Relaxed crystal structures

KHgSb (P63/mmc), relaxed in HSE06:
{"group": "P6_3/mmc", "cell": {"a": 4.848, "c": 10.428}, "sites": [["K", "2a", 0, 0, 0], ["Hg", "2c", "1/3", "2/3", 0.25], ["Sb", "2d", "1/3", "2/3", 0.75]]}

KZnBi (P63/mmc), relaxed in HSE06:
{"group": "P6_3/mmc", "cell": {"a": 4.683, "c": 10.767}, "sites": [["K", "2a", 0, 0, 0], ["Zn", "2c", "1/3", "2/3", 0.25], ["Bi", "2d", "1/3", "2/3", 0.75]]}

KHgBi (P63/mmc), relaxed in HSE06:
{"group": "P6_3/mmc", "cell": {"a": 4.991, "c": 10.542}, "sites": [["K", "2a", 0, 0, 0], ["Hg", "2c", "1/3", "2/3", 0.25], ["Bi", "2d", "1/3", "2/3", 0.75]]}

KAuBi (P63/mmc), relaxed in HSE06:
{"group": "P6_3/mmc", "cell": {"a": 4.769, "c": 10.533}, "sites": [["K", "2a", 0, 0, 0], ["Au", "2c", "1/3", "2/3", 0.25], ["Bi", "2d", "1/3", "2/3", 0.75]]}

KAuPb (P63/mmc), relaxed in HSE06:
{"group": "P6_3/mmc", "cell": {"a": 4.93, "c": 9.021}, "sites": [["K", "2a", 0, 0, 0], ["Au", "2c", "1/3", "2/3", 0.25], ["Pb", "2d", "1/3", "2/3", 0.75]]}

KPtBi (P63/mmc), no spin, relaxed in HSE06:
{"group": "P6_3/mmc", "cell": {"a": 4.562, "c": 10.934}, "sites": [["K", "2a", 0, 0, 0], ["Pt", "2c", "1/3", "2/3", 0.25], ["Bi", "2d", "1/3", "2/3", 0.75]]}

KHgBi (P63mc), no spin, relaxed in HSE06:
{"group": "P6_3mc", "cell": {"a": 4.984, "c": 10.515}, "sites": [["K", "2a", 0, 0, 0], ["Hg", "2b", "1/3", "2/3", 0.2336], ["Bi", "2b", "1/3", "2/3", 0.7576]]}

KTlPb (P63/mmc), relaxed in HSE06:
{"group": "P6_3/mmc", "cell": {"a": 5.06, "c": 11.193}, "sites": [["K", "2a", 0, 0, 0], ["Tl", "2c", "1/3", "2/3", 0.25], ["Pb", "2d", "1/3", "2/3", 0.75]]}

KHgAs (P63/mmc), relaxed in HSE06:
{"group": "P6_3/mmc", "cell": {"a": 4.56, "c": 10.172}, "sites": [["K", "2a", 0, 0, 0], ["Hg", "2c", "1/3", "2/3", 0.25], ["As", "2d", "1/3", "2/3", 0.75]]}

RbHgBi (P63/mmc), relaxed in HSE06:
{"group": "P6_3/mmc", "cell": {"a": 5.018, "c": 11.186}, "sites": [["Rb", "2a", 0, 0, 0], ["Hg", "2c", "1/3", "2/3", 0.25], ["Bi", "2d", "1/3", "2/3", 0.75]]}
